Relaxed structures: I41/a ZrGeO4(001) on P63mc AlN(10-10)

2 cells of ZrGeO4(001) on 3 of AlN(10-10), with [100] along [0001]; the film is strained by +2.1% and −4.4% in the plane and +1.4% along its normal. The learned potential PET-MAD placed the film on the substrate, for up to three pairs of terminations. DFT then relaxed up to 6 Å on each side of the interface, with the rest of the substrate held and the rest of the film rigid, and the same atoms of each slab alone.

The interface (42 Al, 14 Ge, 42 N, 56 O and 14 Zr atoms), relaxed in r2SCAN+rVV10:
168
Lattice="0 4.9718 0 -9.3047 0 0 0 0 50.4" pbc="T T F"
N -6.205 3.088 6.952
N -3.103 3.088 6.952
N -0.002 3.088 6.952
Al -6.206 4.838 7.149
Al -3.104 4.838 7.149
Al -0.003 4.838 7.149
Al -7.755 2.504 7.719
Al -4.653 2.504 7.719
Al -1.552 2.504 7.719
N -7.756 0.605 7.782
N -4.655 0.605 7.782
N -1.553 0.605 7.782
N -7.755 3.065 9.592
N -4.654 3.065 9.592
N -1.552 3.065 9.592
Al -7.755 4.949 9.628
Al -4.654 4.949 9.628
Al -1.552 4.949 9.628
N -6.205 0.586 10.478
N -3.103 0.586 10.478
N -0.002 0.586 10.478
Al -6.204 2.49 10.474
Al -3.103 2.49 10.474
Al -0.001 2.49 10.474
N -6.203 3.066 12.273
N -3.102 3.066 12.273
N 0 3.066 12.273
Al -6.203 4.963 12.273
Al -3.102 4.963 12.273
Al 0 4.963 12.273
N -7.754 0.58 13.168
N -4.652 0.58 13.168
N -1.551 0.58 13.168
Al -7.754 2.478 13.168
Al -4.652 2.478 13.168
Al -1.551 2.478 13.168
N -7.754 3.066 14.959
N -4.652 3.066 14.959
N -1.551 3.066 14.959
Al -7.754 4.963 14.959
Al -4.652 4.963 14.959
Al -1.551 4.963 14.959
N -6.203 0.58 15.854
N -3.102 0.58 15.854
N 0 0.58 15.854
Al -6.203 2.478 15.854
Al -3.102 2.478 15.854
Al 0 2.478 15.854
N -6.203 3.066 17.645
N -3.102 3.066 17.645
N 0 3.066 17.645
Al -6.203 4.963 17.645
Al -3.102 4.963 17.645
Al 0 4.963 17.645
N -7.754 0.58 18.54
N -4.652 0.58 18.54
N -1.551 0.58 18.54
Al -7.754 2.478 18.54
Al -4.652 2.478 18.54
Al -1.551 2.478 18.54
Al -4.628 0.004 20.332
N -7.77 3.064 20.325
N -4.619 3.084 20.308
N -1.549 3.06 20.341
Al -7.772 4.966 20.339
Al -1.567 4.962 20.362
Al -6.185 2.49 21.143
N -6.177 0.608 21.16
N -0.031 0.55 21.248
Al 0 2.445 21.242
Al -3.095 2.495 21.232
N -3.118 0.594 21.339
Al -6.237 0.024 22.941
N -6.169 3.139 22.877
N -3.076 3.116 23.018
N -9.278 3.001 23.069
Al -9.278 4.894 23.088
Al -3.125 0.039 23.197
N -7.73 0.545 23.727
Al -7.622 2.332 23.743
Al -4.686 2.655 23.823
Al -1.552 2.441 23.879
N -1.523 0.547 24.033
N -4.798 0.794 24.065
O -4.54 3.568 25.326
O -6.806 2.252 25.454
O -1.809 2.379 25.675
O -9.288 4.243 25.727
Ge -5.647 0.802 25.826
Ge -1.053 0.662 26.02
Zr -3.33 3.184 26.748
Zr -7.995 3.253 26.73
O -6.686 4.838 26.932
O -4.478 1.438 27.086
O -9.121 1.491 27.223
O -2.244 4.921 27.185
O -2.259 2.326 28.416
O -6.9 2.35 28.366
O -9.042 4.048 28.438
O -4.416 4.016 28.385
Zr -3.384 0.72 29.093
Zr -8.069 0.788 29.103
Ge -5.697 3.225 29.286
Ge -1.037 3.228 29.283
O -4.86 1.88 30.046
O -6.529 4.598 29.996
O -1.874 4.579 30.029
O -0.21 1.897 30.083
O -7.211 1.926 30.99
O -2.558 1.926 30.99
O -8.834 4.556 30.991
O -4.181 4.556 30.991
Ge -8.025 3.239 31.844
Ge -3.372 3.239 31.844
Zr -5.698 0.754 31.883
Zr -1.046 0.754 31.883
O -9.274 2.387 32.743
O -4.621 2.387 32.743
O -6.775 4.092 32.744
O -2.123 4.092 32.744
O -6.776 1.606 33.662
O -2.124 1.606 33.662
O -9.273 4.873 33.663
O -4.62 4.873 33.663
Zr -5.698 3.239 34.524
Zr -1.046 3.239 34.524
Ge -8.024 0.753 34.565
Ge -3.372 0.753 34.565
O -8.835 2.07 35.416
O -4.182 2.07 35.416
O -7.211 4.411 35.416
O -2.559 4.411 35.416
O -6.507 2.07 36.339
O -1.855 2.07 36.339
O -4.885 4.412 36.338
O -0.232 4.412 36.338
Ge -5.698 0.753 37.191
Ge -1.046 0.753 37.191
Zr -8.024 3.24 37.231
Zr -3.372 3.24 37.231
O -9.101 1.606 38.092
O -4.449 1.606 38.092
O -6.947 4.872 38.091
O -2.295 4.872 38.091
O -6.946 2.391 39.031
O -2.293 2.391 39.031
O -9.102 4.09 39.03
O -4.45 4.09 39.03
Zr -8.024 0.753 39.86
Zr -3.372 0.753 39.86
Ge -5.697 3.239 39.944
Ge -1.045 3.239 39.944
O -4.873 1.889 40.727
O -0.221 1.889 40.727
O -6.523 4.59 40.728
O -1.87 4.59 40.728
O -7.155 2.002 41.768
O -2.502 2.002 41.768
O -8.894 4.478 41.767
O -4.241 4.478 41.767
Zr -5.699 0.753 42.503
Zr -1.046 0.753 42.503
Ge -8.026 3.238 42.72
Ge -3.374 3.238 42.72
O -9.211 2.16 43.477
O -4.559 2.16 43.477
O -6.842 4.319 43.476
O -2.189 4.319 43.476

The strained slab of I41/a ZrGeO4(001) alone (14 Ge, 56 O and 14 Zr atoms), relaxed in r2SCAN+rVV10:
84
Lattice="0 4.9718 0 -9.3047 0 0 0 0 32" pbc="T T F"
O -6.683 2.017 7.071
O -2.03 2.017 7.071
O -4.693 4.468 7.072
O -0.041 4.468 7.072
Ge -5.688 0.757 7.807
Ge -1.036 0.757 7.808
Zr -8.014 3.243 8.053
Zr -3.362 3.243 8.053
O -9.14 1.644 8.778
O -4.488 1.644 8.779
O -6.888 4.841 8.778
O -2.236 4.841 8.778
O -6.949 2.391 9.802
O -2.297 2.391 9.803
O -9.079 4.094 9.802
O -4.427 4.094 9.802
Zr -8.014 0.757 10.602
Zr -3.362 0.757 10.602
Ge -5.688 3.243 10.682
Ge -1.036 3.242 10.683
O -4.869 1.913 11.504
O -0.216 1.913 11.504
O -6.505 4.573 11.504
O -1.853 4.573 11.504
O -7.202 1.928 12.438
O -2.55 1.928 12.438
O -8.825 4.558 12.439
O -4.172 4.558 12.439
Zr -5.689 0.756 13.331
Zr -1.037 0.756 13.331
Ge -8.016 3.241 13.291
Ge -3.363 3.241 13.291
O -9.265 2.389 14.191
O -4.612 2.389 14.191
O -6.766 4.094 14.192
O -2.114 4.094 14.192
O -6.768 1.608 15.11
O -2.115 1.608 15.11
O -9.264 4.875 15.111
O -4.611 4.875 15.111
Ge -8.015 0.755 16.013
Ge -3.363 0.755 16.013
Zr -5.689 3.241 15.972
Zr -1.037 3.241 15.972
O -8.826 2.072 16.864
O -4.173 2.072 16.864
O -7.202 4.413 16.864
O -2.55 4.413 16.864
O -6.499 2.072 17.787
O -1.846 2.072 17.787
O -4.876 4.414 17.786
O -0.223 4.414 17.786
Ge -5.69 0.755 18.639
Ge -1.037 0.755 18.639
Zr -8.015 3.241 18.679
Zr -3.363 3.241 18.679
O -9.092 1.608 19.54
O -4.44 1.608 19.54
O -6.939 4.874 19.539
O -2.286 4.874 19.539
O -6.937 2.393 20.479
O -2.285 2.393 20.479
O -9.093 4.091 20.478
O -4.441 4.091 20.478
Zr -8.016 0.754 21.308
Zr -3.363 0.754 21.308
Ge -5.689 3.241 21.392
Ge -1.036 3.241 21.392
O -4.864 1.891 22.174
O -0.212 1.891 22.174
O -6.514 4.592 22.176
O -1.862 4.592 22.176
O -7.146 2.004 23.216
O -2.494 2.004 23.216
O -8.885 4.48 23.215
O -4.233 4.48 23.215
Zr -5.69 0.754 23.951
Zr -1.038 0.754 23.951
Ge -8.018 3.24 24.168
Ge -3.365 3.24 24.168
O -9.202 2.162 24.925
O -4.55 2.162 24.925
O -6.833 4.321 24.924
O -2.181 4.321 24.924
